Relaxed structures: Fm-3m Cu(100) on Fm-3m Pt(100)

5 cells of Cu(100) on 4 of Pt(100), with [031] along [011]; the film is strained by −1.4% and −1.4% in the plane and +1.8% along its normal. The learned potential PET-MAD placed the film on the substrate, for up to three pairs of terminations. DFT then relaxed up to 6 Å on each side of the interface, with the rest of the substrate held and the rest of the film rigid, and the same atoms of each slab alone.

The interface (Cu35Pt24), relaxed in r2SCAN+rVV10:
59
Lattice="5.5655 0 0 0 5.5655 0 0 0 35.84" pbc="T T F"
Pt 1.392 1.393 6.613
Pt 4.175 1.393 6.613
Pt 1.392 4.176 6.613
Pt 4.175 4.176 6.613
Pt 0 0 8.525
Pt 2.783 0 8.525
Pt 0 2.783 8.525
Pt 2.783 2.783 8.525
Pt 1.39 1.391 10.486
Pt 4.173 1.391 10.486
Pt 1.39 4.174 10.486
Pt 4.173 4.174 10.486
Pt 0.008 0.006 12.433
Pt 2.772 2.776 12.433
Pt 5.558 2.792 12.433
Pt 2.788 5.556 12.433
Pt 1.391 1.391 14.377
Pt 4.173 1.391 14.402
Pt 1.391 4.174 14.441
Pt 4.173 4.174 14.377
Pt 0.136 0.152 16.414
Pt 2.647 2.629 16.412
Pt 5.413 2.917 16.413
Pt 2.935 5.429 16.414
Cu 4.172 1.388 18.284
Cu 1.85 0.289 18.553
Cu 0.93 2.484 18.552
Cu 3.074 3.71 18.553
Cu 5.27 4.63 18.552
Cu 0.244 0.829 20.307
Cu 2.535 1.945 20.307
Cu 4.731 3.024 20.307
Cu 1.389 4.169 20.34
Cu 3.615 5.315 20.307
Cu 1.942 0.279 22.122
Cu 4.172 1.387 22.138
Cu 0.838 2.494 22.122
Cu 3.065 3.617 22.122
Cu 5.28 4.721 22.122
Cu 0.277 0.83 23.936
Cu 2.503 1.943 23.936
Cu 4.729 3.056 23.936
Cu 1.39 4.169 23.936
Cu 3.616 5.282 23.936
Cu 1.946 0.275 25.724
Cu 4.173 1.388 25.724
Cu 0.833 2.501 25.724
Cu 3.059 3.614 25.724
Cu 5.286 4.727 25.724
Cu 0.275 0.829 27.531
Cu 2.501 1.942 27.531
Cu 4.727 3.056 27.531
Cu 1.388 4.169 27.531
Cu 3.614 5.282 27.531
Cu 1.944 0.273 29.283
Cu 4.17 1.386 29.283
Cu 0.831 2.499 29.283
Cu 3.057 3.612 29.283
Cu 5.283 4.725 29.283

The strained slab of Fm-3m Cu(100) alone (Cu35), relaxed in r2SCAN+rVV10:
35
Lattice="5.5655 0 0 0 5.5655 0 0 0 24" pbc="T T F"
Cu 1.947 0.27 6.613
Cu 4.172 1.383 6.613
Cu 0.833 2.495 6.612
Cu 3.059 3.609 6.613
Cu 5.285 4.723 6.612
Cu 0.277 0.826 8.377
Cu 2.503 1.94 8.376
Cu 4.729 3.053 8.376
Cu 1.39 4.166 8.376
Cu 3.616 5.279 8.377
Cu 1.947 0.27 10.19
Cu 4.172 1.383 10.19
Cu 0.833 2.496 10.19
Cu 3.059 3.609 10.19
Cu 5.286 4.722 10.19
Cu 0.277 0.826 12.001
Cu 2.503 1.939 12.001
Cu 4.729 3.052 12.001
Cu 1.39 4.165 12.001
Cu 3.616 5.279 12.001
Cu 1.947 0.271 13.79
Cu 4.173 1.384 13.79
Cu 0.834 2.497 13.79
Cu 3.06 3.61 13.79
Cu 5.286 4.723 13.79
Cu 0.275 0.826 15.596
Cu 2.502 1.939 15.596
Cu 4.728 3.052 15.596
Cu 1.389 4.165 15.596
Cu 3.615 5.278 15.596
Cu 1.944 0.269 17.348
Cu 4.17 1.382 17.348
Cu 0.831 2.495 17.348
Cu 3.057 3.609 17.348
Cu 5.284 4.722 17.348
